Relaxed structures: P63/mmc MoS2(0001) on R-3 Y6WO12(11-20)

6 cells of MoS2(0001) on 1 of Y6WO12(11-20), with [1-210] along [1-10-1]; the film is strained by +2.2% and −2.4% in the plane and +0.7% along its normal. The learned potential PET-MAD placed the film on the substrate, for up to three pairs of terminations. DFT then relaxed up to 6 Å on each side of the interface, with the rest of the substrate held and the rest of the film rigid, and the same atoms of each slab alone.

The interface (24 Mo, 48 O, 48 S, 4 W and 24 Y atoms), relaxed in r2SCAN+rVV10:
148
Lattice="6.4185 0 0 -1.9337 8.139 0 0 0 56" pbc="T T F"
Y 4.058 0.94 6.567
O 1.241 7.071 6.561
O 2.212 1.474 7.308
O 5.062 2.821 7.285
Y -0.729 7.634 7.45
O 4.864 5.542 7.577
O 3.515 8.029 7.744
Y 2.58 5.819 7.851
O 0.835 4.333 8.213
W -0.943 4.03 8.59
O 3.512 3.974 9.164
Y 1.96 2.304 9.391
O 1.134 0.105 9.474
O -0.367 2.58 9.792
O 2.262 6.584 9.797
Y 5.442 0.359 10.112
O -0.832 5.128 10.29
O 3.431 0.95 10.624
Y 0.321 7.112 10.943
Y 3.251 5.057 11.189
O 2.039 3.118 11.464
O 4.267 7.066 11.895
Y 0.025 3.763 12.044
O 1.277 5.663 12.248
O 5.856 1.503 12.409
Y 3.479 1.859 12.661
O 4.34 3.975 12.713
O 1.858 0.17 12.977
W 0 0 13.491
O 2.627 7.97 14.005
O 0.145 4.164 14.268
Y 1.006 6.28 14.321
O -1.371 6.636 14.572
O 3.208 2.477 14.733
Y 4.46 4.377 14.937
O 0.217 1.073 15.086
O 2.456 5.013 15.51
Y 1.284 3.069 15.767
Y 4.167 1.001 16.082
O 1.062 7.196 16.34
O 5.234 2.996 16.764
Y -0.942 7.832 16.912
O 2.244 1.593 17.117
O 4.889 5.573 17.278
Y 2.512 5.929 17.529
O 3.373 8.044 17.582
O 0.891 4.239 17.845
W -0.967 4.069 18.359
O 3.594 3.9 18.873
O 1.112 0.095 19.136
Y 1.972 2.21 19.189
O -0.405 2.566 19.44
O 2.241 6.546 19.601
Y 5.426 0.307 19.806
O -0.749 5.143 19.954
O 3.417 0.954 20.387
Y 0.281 7.15 20.648
Y 3.199 5.088 20.909
O 2.023 3.112 21.241
O 4.342 7.074 21.563
Y 0.011 3.72 21.732
O 1.267 5.63 22.046
O 5.822 1.488 22.064
O 4.32 3.963 22.391
Y 3.501 1.768 22.457
O 1.945 0.088 22.681
W 6.395 0.028 23.245
O 2.688 7.87 23.66
Y 0.933 6.4 23.985
O 0.025 4.188 24.077
O -1.346 6.649 24.272
Y 4.277 4.551 24.429
O 3.265 2.581 24.549
O 0.403 1.229 24.564
Y 1.386 3.09 25.253
O 2.301 5.163 25.279
S -1.006 7.104 27.737
S 2.21 7.094 27.729
S 2.423 1.654 27.758
S 5.635 1.677 27.751
S 0.688 4.38 27.787
S 3.936 4.373 27.754
Mo 0.84 0.767 29.311
Mo 4.062 0.764 29.305
Mo 2.347 3.48 29.311
Mo 5.542 3.474 29.343
Mo 0.627 6.21 29.301
Mo 3.835 6.198 29.294
S 2.428 1.663 30.862
S 5.633 1.653 30.879
S 0.719 4.39 30.87
S 3.911 4.39 30.872
S -1.005 7.092 30.86
S 2.209 7.093 30.858
S 0.823 0.78 33.978
S 4.032 0.78 33.978
S 2.318 3.493 33.978
S 5.527 3.493 33.978
S 0.604 6.206 33.978
S 3.813 6.206 33.978
Mo 2.402 1.679 35.535
Mo 5.611 1.679 35.535
Mo 0.687 4.392 35.535
Mo 3.896 4.392 35.535
Mo -1.027 7.105 35.535
Mo 2.182 7.105 35.535
S 0.825 0.78 37.093
S 4.034 0.78 37.093
S 2.319 3.493 37.093
S 5.529 3.493 37.093
S 0.605 6.206 37.093
S 3.814 6.206 37.093
S 2.401 1.68 40.222
S 5.61 1.68 40.222
S 0.687 4.393 40.222
S 3.896 4.393 40.222
S -1.028 7.106 40.222
S 2.182 7.106 40.222
Mo 0.822 0.781 41.778
Mo 4.031 0.781 41.778
Mo 2.317 3.494 41.778
Mo 5.526 3.494 41.778
Mo 0.603 6.207 41.778
Mo 3.812 6.207 41.778
S 2.4 1.68 43.335
S 5.609 1.68 43.335
S 0.685 4.393 43.335
S 3.895 4.393 43.335
S -1.029 7.106 43.335
S 2.18 7.106 43.335
S 0.831 0.769 46.39
S 4.041 0.769 46.39
S 2.326 3.482 46.39
S 5.536 3.482 46.39
S 0.612 6.195 46.39
S 3.821 6.195 46.39
Mo 2.411 1.669 47.947
Mo 5.62 1.669 47.947
Mo 0.696 4.382 47.947
Mo 3.906 4.382 47.947
Mo -1.018 7.095 47.947
Mo 2.191 7.095 47.947
S 0.833 0.77 49.504
S 4.042 0.77 49.504
S 2.328 3.483 49.504
S 5.537 3.483 49.504
S 0.613 6.196 49.504
S 3.823 6.196 49.504

The slab of R-3 Y6WO12(11-20) alone (48 O, 4 W and 24 Y atoms), relaxed in r2SCAN+rVV10:
76
Lattice="6.4185 0 0 -1.9337 8.139 0 0 0 32" pbc="T T F"
Y 4.058 0.94 6.642
O 1.241 7.071 6.636
O 2.212 1.474 7.383
O 5.062 2.821 7.36
Y -0.729 7.634 7.525
O 4.864 5.542 7.652
O 3.515 8.029 7.819
Y 2.58 5.819 7.926
O 0.835 4.333 8.287
W -0.943 4.03 8.665
O 3.512 3.974 9.239
O 1.134 0.105 9.549
Y 1.96 2.304 9.466
O -0.367 2.58 9.866
O 2.262 6.584 9.872
Y 5.442 0.359 10.187
O -0.832 5.128 10.365
O 3.431 0.95 10.699
Y 0.321 7.112 11.017
Y 3.251 5.057 11.264
O 2.039 3.118 11.539
O 4.267 7.066 11.97
Y 0.025 3.763 12.118
O 1.277 5.663 12.323
O 5.856 1.503 12.484
Y 3.479 1.859 12.735
O 4.34 3.975 12.788
O 1.858 0.17 13.051
W 0 0 13.565
O 2.627 7.97 14.079
O 0.145 4.164 14.342
Y 1.006 6.28 14.395
O -1.371 6.636 14.647
O 3.208 2.477 14.807
Y 4.46 4.377 15.012
O 0.217 1.073 15.161
O 2.456 5.013 15.585
Y 1.284 3.069 15.842
Y 4.167 1.001 16.157
O 1.062 7.196 16.414
O 5.234 2.996 16.838
Y -0.942 7.832 16.987
O 2.244 1.593 17.192
O 4.889 5.573 17.352
Y 2.512 5.929 17.604
O 3.373 8.044 17.657
O 0.891 4.239 17.92
W -0.967 4.069 18.434
O 3.594 3.9 18.948
O 1.112 0.095 19.211
Y 1.972 2.21 19.264
O -0.405 2.566 19.515
O 2.241 6.546 19.676
Y 5.426 0.307 19.881
O -0.749 5.143 20.029
O 3.415 0.953 20.463
Y 0.276 7.151 20.728
Y 3.198 5.092 20.974
O 2.021 3.115 21.311
O 4.344 7.077 21.639
Y 0.01 3.719 21.806
O 5.82 1.493 22.136
O 1.266 5.627 22.13
O 4.316 3.962 22.449
Y 3.495 1.771 22.529
O 1.941 0.096 22.758
W 6.399 0.044 23.326
O 2.691 7.867 23.728
Y 0.935 6.396 24.071
O -0.003 4.184 24.171
O -1.338 6.665 24.354
Y 4.241 4.586 24.464
O 0.393 1.251 24.642
O 3.23 2.601 24.614
Y 1.381 3.126 25.346
O 2.276 5.138 25.368

The strained slab of P63/mmc MoS2(0001) alone (24 Mo and 48 S atoms), relaxed in r2SCAN+rVV10:
72
Lattice="6.4185 0 0 -1.9337 8.139 0 0 0 35.84" pbc="T T F"
S 2.448 1.649 7.075
S 5.657 1.648 7.074
S 0.734 4.362 7.074
S 3.944 4.363 7.074
S -0.98 7.075 7.074
S 2.229 7.074 7.075
Mo 0.87 0.749 8.63
Mo 4.08 0.749 8.631
Mo 2.365 3.462 8.63
Mo 5.574 3.462 8.63
Mo 0.651 6.176 8.631
Mo 3.861 6.175 8.631
S 2.45 1.649 10.186
S 5.659 1.649 10.187
S 0.735 4.362 10.187
S 3.945 4.362 10.187
S -0.978 7.075 10.187
S 2.231 7.075 10.187
S 0.886 0.737 13.24
S 4.095 0.737 13.24
S 2.381 3.45 13.24
S 5.59 3.45 13.24
S 0.666 6.163 13.24
S 3.876 6.163 13.24
Mo 2.464 1.636 14.797
Mo 5.674 1.636 14.797
Mo 0.75 4.349 14.797
Mo 3.959 4.349 14.797
Mo -0.964 7.062 14.797
Mo 2.245 7.062 14.797
S 0.887 0.737 16.355
S 4.097 0.737 16.355
S 2.382 3.45 16.355
S 5.592 3.45 16.355
S 0.668 6.163 16.355
S 3.877 6.163 16.355
S 2.464 1.637 19.484
S 5.673 1.637 19.484
S 0.75 4.35 19.484
S 3.959 4.35 19.484
S -0.965 7.063 19.484
S 2.245 7.063 19.484
Mo 0.885 0.738 21.041
Mo 4.094 0.738 21.041
Mo 2.38 3.45 21.041
Mo 5.589 3.45 21.041
Mo 0.665 6.163 21.041
Mo 3.875 6.163 21.041
S 2.463 1.637 22.597
S 5.672 1.637 22.597
S 0.748 4.349 22.597
S 3.958 4.349 22.597
S -0.966 7.062 22.597
S 2.243 7.062 22.597
S 0.894 0.726 25.653
S 4.103 0.726 25.653
S 2.389 3.439 25.653
S 5.598 3.439 25.653
S 0.675 6.152 25.653
S 3.884 6.152 25.653
Mo 2.474 1.626 27.21
Mo 5.683 1.626 27.21
Mo 0.759 4.339 27.21
Mo 3.969 4.339 27.21
Mo -0.955 7.052 27.21
Mo 2.254 7.052 27.21
S 0.896 0.726 28.766
S 4.105 0.726 28.766
S 2.391 3.439 28.766
S 5.6 3.439 28.766
S 0.676 6.152 28.766
S 3.886 6.152 28.766
